Relaxed structures from a DFT study of SiH4 adsorbed on Si-terminated IrSi(011) (axes b < a < c)

They can include metastable forms and reference structures, such as a clean host or a free molecule. Learned potentials proposed many of the starting structures, and made any amorphous part.

A slab (H4Ir48Si49), relaxed in rev-vdW-DF2 with the first 48 atoms held:
101
Lattice="13.176 0 0 -5.5698 11.9409 0 0 0 25" pbc="T T F"
Si 6.923 2.416 6
Si -0.296 2.818 6
Si 2.237 5.401 6
Si 8.194 5.803 6
Si -2.449 8.386 6
Si 3.507 8.788 6
Si 6.04 11.371 6
Si -1.179 11.774 6
Ir 0.398 0.6 6.788
Ir 4.62 2.107 6.788
Ir 8.888 3.585 6.788
Ir -0.066 5.092 6.788
Ir 4.201 6.571 6.788
Ir 8.423 8.078 6.788
Ir -0.485 9.556 6.788
Ir 3.737 11.063 6.788
Ir 6.696 0.194 7.05
Ir 10.963 1.672 7.05
Ir 2.009 3.179 7.05
Ir 6.277 4.657 7.05
Ir -2.677 6.164 7.05
Ir 1.59 7.643 7.05
Ir 5.812 9.15 7.05
Ir -3.096 10.628 7.05
Si 2.703 0.961 7.837
Si 8.66 1.364 7.837
Si 11.193 3.947 7.837
Si 3.973 4.349 7.837
Si 6.506 6.932 7.837
Si -0.713 7.334 7.837
Si 1.82 9.917 7.837
Si 7.777 10.319 7.837
Si 12.434 0.724 8.916
Si 5.215 1.126 8.916
Si 7.747 3.709 8.916
Si 0.528 4.111 8.916
Si 3.061 6.694 8.916
Si 9.018 7.096 8.916
Si -1.625 9.68 8.916
Si 4.331 10.082 8.916
Ir 10.131 0.415 9.704
Ir 1.222 1.894 9.704
Ir 5.444 3.401 9.704
Ir 9.712 4.879 9.704
Ir 0.758 6.386 9.704
Ir 5.025 7.864 9.704
Ir -3.929 9.371 9.704
Ir 0.339 10.849 9.704
Ir 7.526 1.506 9.912
Ir -1.375 2.979 9.913
Ir 2.839 4.491 9.913
Ir 7.114 5.964 9.911
Ir -1.847 7.476 9.912
Ir 2.428 8.949 9.912
Ir 6.642 10.461 9.913
Ir -2.26 11.932 9.911
Si 3.515 2.272 10.749
Si 4.82 5.641 10.749
Si 0.134 8.625 10.749
Si 2.632 11.23 10.748
Si -4.553 11.61 10.75
Si 9.507 2.655 10.75
Si -1.172 5.26 10.75
Si 7.318 8.245 10.75
Si 0.124 2.167 11.883
Si 6.157 2.524 11.883
Si 8.616 5.154 11.883
Si 1.468 5.507 11.883
Si 3.93 8.139 11.883
Si -3.217 8.494 11.884
Si -0.758 11.123 11.883
Si 5.273 11.478 11.883
Ir 6.866 0.31 12.596
Ir 10.996 1.876 12.6
Ir 2.178 3.293 12.599
Ir 6.311 4.864 12.595
Ir -2.508 6.282 12.6
Ir 1.624 7.846 12.598
Ir 5.982 9.267 12.601
Ir -3.062 10.834 12.6
Ir 4.219 1.373 12.817
Ir 8.39 2.909 12.816
Ir -0.471 4.356 12.815
Ir 3.703 5.896 12.815
Ir 8.021 7.343 12.815
Ir -0.982 8.88 12.816
Ir 3.333 10.327 12.815
Ir 7.507 11.864 12.815
Si 9.118 0.669 13.416
Si 1.878 1.084 13.42
Si 4.426 3.663 13.408
Si 10.37 4.069 13.42
Si -0.256 6.64 13.418
Si 5.684 7.053 13.42
Si 8.235 9.626 13.418
Si 0.998 10.038 13.419
H 4.647 0.832 15.889
H 6.81 1.976 15.92
H 4.75 3.256 16.021
Si 5.418 1.982 16.446
H 5.427 1.923 17.938

A slab (H4Ir48Si49), relaxed in rev-vdW-DF2 with the first 48 atoms held:
101
Lattice="13.176 0 0 -5.5698 11.9409 0 0 0 25" pbc="T T F"
Si 6.923 2.416 6
Si -0.296 2.818 6
Si 2.237 5.401 6
Si 8.194 5.803 6
Si -2.449 8.386 6
Si 3.507 8.788 6
Si 6.04 11.371 6
Si -1.179 11.774 6
Ir 0.398 0.6 6.788
Ir 4.62 2.107 6.788
Ir 8.888 3.585 6.788
Ir -0.066 5.092 6.788
Ir 4.201 6.571 6.788
Ir 8.423 8.078 6.788
Ir -0.485 9.556 6.788
Ir 3.737 11.063 6.788
Ir 6.696 0.194 7.05
Ir 10.963 1.672 7.05
Ir 2.009 3.179 7.05
Ir 6.277 4.657 7.05
Ir -2.677 6.164 7.05
Ir 1.59 7.643 7.05
Ir 5.812 9.15 7.05
Ir -3.096 10.628 7.05
Si 2.703 0.961 7.837
Si 8.66 1.364 7.837
Si 11.193 3.947 7.837
Si 3.973 4.349 7.837
Si 6.506 6.932 7.837
Si -0.713 7.334 7.837
Si 1.82 9.917 7.837
Si 7.777 10.319 7.837
Si 12.434 0.724 8.916
Si 5.215 1.126 8.916
Si 7.747 3.709 8.916
Si 0.528 4.111 8.916
Si 3.061 6.694 8.916
Si 9.018 7.096 8.916
Si -1.625 9.68 8.916
Si 4.331 10.082 8.916
Ir 10.131 0.415 9.704
Ir 1.222 1.894 9.704
Ir 5.444 3.401 9.704
Ir 9.712 4.879 9.704
Ir 0.758 6.386 9.704
Ir 5.025 7.864 9.704
Ir -3.929 9.371 9.704
Ir 0.339 10.849 9.704
Ir 3.313 0.004 9.921
Ir 7.526 1.503 9.916
Ir -1.373 2.979 9.916
Ir 2.857 4.504 9.945
Ir 7.112 5.963 9.906
Ir -1.846 7.477 9.912
Ir 2.426 8.949 9.908
Ir 6.644 10.463 9.913
Si 9.51 2.653 10.742
Si -1.17 5.259 10.739
Si 7.324 8.241 10.736
Si 0.135 8.63 10.741
Si -4.55 11.613 10.745
Si 3.504 2.277 10.766
Si 4.809 5.658 10.77
Si 2.631 11.227 10.75
Si 0.136 2.154 11.883
Si 6.144 2.493 11.869
Si 8.595 5.131 11.87
Si 1.486 5.49 11.867
Si 3.909 8.092 11.89
Si -3.217 8.486 11.882
Si -0.758 11.109 11.883
Si 5.263 11.467 11.879
Ir 6.258 4.873 12.547
Ir 6.862 0.296 12.61
Ir 10.989 1.868 12.593
Ir 2.166 3.283 12.636
Ir -2.519 6.262 12.582
Ir 1.62 7.823 12.592
Ir 5.969 9.237 12.572
Ir -3.066 10.824 12.599
Ir 4.205 1.35 12.832
Ir 8.369 2.895 12.794
Ir -0.472 4.344 12.8
Ir 8.02 7.324 12.803
Ir -0.985 8.864 12.806
Ir 3.332 10.308 12.806
Ir 7.496 11.845 12.804
Ir 3.633 5.835 13.192
Si 9.116 0.655 13.417
Si 1.865 1.064 13.442
Si 10.354 4.054 13.409
Si -0.275 6.623 13.393
Si 5.717 7.04 13.413
Si 8.224 9.613 13.401
Si 0.993 10.025 13.417
Si 4.47 3.6 13.454
H 2.558 5.29 14.29
H 3.745 8.353 15.348
Si 3.332 6.911 15.364
H 1.937 6.87 15.904
H 4.191 6.209 16.371

A slab (H4Ir48Si49), relaxed in rev-vdW-DF2 with the first 48 atoms held:
101
Lattice="13.176 0 0 -5.5698 11.9409 0 0 0 25" pbc="T T F"
Si 6.923 2.416 6
Si -0.296 2.818 6
Si 2.237 5.401 6
Si 8.194 5.803 6
Si -2.449 8.386 6
Si 3.507 8.788 6
Si 6.04 11.371 6
Si -1.179 11.774 6
Ir 0.398 0.6 6.788
Ir 4.62 2.107 6.788
Ir 8.888 3.585 6.788
Ir -0.066 5.092 6.788
Ir 4.201 6.571 6.788
Ir 8.423 8.078 6.788
Ir -0.485 9.556 6.788
Ir 3.737 11.063 6.788
Ir 6.696 0.194 7.05
Ir 10.963 1.672 7.05
Ir 2.009 3.179 7.05
Ir 6.277 4.657 7.05
Ir -2.677 6.164 7.05
Ir 1.59 7.643 7.05
Ir 5.812 9.15 7.05
Ir -3.096 10.628 7.05
Si 2.703 0.961 7.837
Si 8.66 1.364 7.837
Si 11.193 3.947 7.837
Si 3.973 4.349 7.837
Si 6.506 6.932 7.837
Si -0.713 7.334 7.837
Si 1.82 9.917 7.837
Si 7.777 10.319 7.837
Si 12.434 0.724 8.916
Si 5.215 1.126 8.916
Si 7.747 3.709 8.916
Si 0.528 4.111 8.916
Si 3.061 6.694 8.916
Si 9.018 7.096 8.916
Si -1.625 9.68 8.916
Si 4.331 10.082 8.916
Ir 10.131 0.415 9.704
Ir 1.222 1.894 9.704
Ir 5.444 3.401 9.704
Ir 9.712 4.879 9.704
Ir 0.758 6.386 9.704
Ir 5.025 7.864 9.704
Ir -3.929 9.371 9.704
Ir 0.339 10.849 9.704
Ir 7.525 1.508 9.916
Ir -1.375 2.98 9.913
Ir 2.848 4.497 9.921
Ir 7.119 5.987 9.946
Ir -1.847 7.474 9.908
Ir 2.426 8.948 9.916
Ir 6.643 10.46 9.906
Ir -2.258 11.937 9.913
Si 3.516 2.278 10.746
Si 9.506 2.655 10.74
Si -1.167 5.264 10.741
Si 2.629 11.233 10.743
Si -4.558 11.614 10.737
Si 4.828 5.63 10.767
Si 7.339 8.244 10.769
Si 0.131 8.623 10.751
Si 0.12 2.165 11.882
Si 6.139 2.528 11.882
Si 8.593 5.16 11.867
Si 1.458 5.502 11.883
Si 3.907 8.116 11.868
Si -3.25 8.457 11.891
Si -0.764 11.111 11.879
Si 5.262 11.452 11.87
Ir 6.016 9.225 12.547
Ir 6.862 0.302 12.594
Ir 10.986 1.857 12.583
Ir 2.174 3.291 12.6
Ir 6.304 4.844 12.636
Ir -2.526 6.269 12.592
Ir 1.613 7.837 12.611
Ir -3.083 10.807 12.573
Ir 4.205 1.353 12.805
Ir 8.382 2.902 12.801
Ir -0.482 4.347 12.807
Ir 3.691 5.875 12.833
Ir -0.998 8.87 12.806
Ir 3.331 10.302 12.794
Ir 7.492 11.857 12.804
Ir 7.996 7.252 13.19
Si 9.112 0.65 13.409
Si 1.874 1.069 13.401
Si 4.421 3.633 13.443
Si 10.364 4.044 13.394
Si -0.266 6.63 13.417
Si 8.209 9.649 13.413
Si 0.985 10.032 13.417
Si 5.617 7.066 13.453
H 7.958 6.043 14.283
Si 9.084 7.426 15.368
H -2.959 8.409 15.361
H 9.632 6.143 15.907
H 8.079 7.906 16.372

A slab (H4Ir48Si49), relaxed in rev-vdW-DF2 with the first 48 atoms held:
101
Lattice="13.176 0 0 -5.5698 11.9409 0 0 0 25" pbc="T T F"
Si 6.923 2.416 6
Si -0.296 2.818 6
Si 2.237 5.401 6
Si 8.194 5.803 6
Si -2.449 8.386 6
Si 3.507 8.788 6
Si 6.04 11.371 6
Si -1.179 11.774 6
Ir 0.398 0.6 6.788
Ir 4.62 2.107 6.788
Ir 8.888 3.585 6.788
Ir -0.066 5.092 6.788
Ir 4.201 6.571 6.788
Ir 8.423 8.078 6.788
Ir -0.485 9.556 6.788
Ir 3.737 11.063 6.788
Ir 6.696 0.194 7.05
Ir 10.963 1.672 7.05
Ir 2.009 3.179 7.05
Ir 6.277 4.657 7.05
Ir -2.677 6.164 7.05
Ir 1.59 7.643 7.05
Ir 5.812 9.15 7.05
Ir -3.096 10.628 7.05
Si 2.703 0.961 7.837
Si 8.66 1.364 7.837
Si 11.193 3.947 7.837
Si 3.973 4.349 7.837
Si 6.506 6.932 7.837
Si -0.713 7.334 7.837
Si 1.82 9.917 7.837
Si 7.777 10.319 7.837
Si 12.434 0.724 8.916
Si 5.215 1.126 8.916
Si 7.747 3.709 8.916
Si 0.528 4.111 8.916
Si 3.061 6.694 8.916
Si 9.018 7.096 8.916
Si -1.625 9.68 8.916
Si 4.331 10.082 8.916
Ir 10.131 0.415 9.704
Ir 1.222 1.894 9.704
Ir 5.444 3.401 9.704
Ir 9.712 4.879 9.704
Ir 0.758 6.386 9.704
Ir 5.025 7.864 9.704
Ir -3.929 9.371 9.704
Ir 0.339 10.849 9.704
Ir 7.525 1.505 9.913
Ir -1.376 2.977 9.911
Ir 2.84 4.491 9.912
Ir 7.114 5.964 9.913
Ir -1.847 7.476 9.912
Ir 2.428 8.95 9.911
Ir 6.642 10.461 9.912
Ir -2.259 11.934 9.912
Si 3.515 2.275 10.748
Si 9.507 2.655 10.75
Si -1.171 5.258 10.749
Si 7.318 8.246 10.75
Si 0.134 8.626 10.749
Si -4.553 11.611 10.749
Si 4.82 5.64 10.75
Si 2.631 11.231 10.75
Si 0.125 2.167 11.883
Si 6.156 2.522 11.883
Si 8.613 5.152 11.883
Si 1.47 5.508 11.883
Si 3.929 8.139 11.883
Si -3.219 8.492 11.883
Si -0.756 11.124 11.884
Si 5.272 11.479 11.884
Ir 6.865 0.311 12.601
Ir 10.998 1.878 12.6
Ir 2.179 3.295 12.596
Ir 6.309 4.861 12.6
Ir -2.509 6.278 12.599
Ir 1.624 7.849 12.595
Ir 5.982 9.267 12.6
Ir -3.063 10.83 12.598
Ir 4.216 1.371 12.815
Ir 8.39 2.908 12.815
Ir -0.468 4.358 12.816
Ir 3.703 5.894 12.816
Ir 8.019 7.341 12.815
Ir -0.984 8.88 12.815
Ir 3.334 10.328 12.815
Ir 7.508 11.864 12.815
Si 9.118 0.67 13.418
Si 1.881 1.082 13.419
Si 4.431 3.654 13.416
Si 10.367 4.069 13.42
Si -0.261 6.648 13.407
Si 5.683 7.053 13.42
Si 8.234 9.625 13.418
Si 0.998 10.038 13.42
H -0.046 3.833 15.913
H 2.118 4.976 15.915
H 0.059 6.259 16.004
Si 0.728 4.991 16.448
H 0.743 4.959 17.939
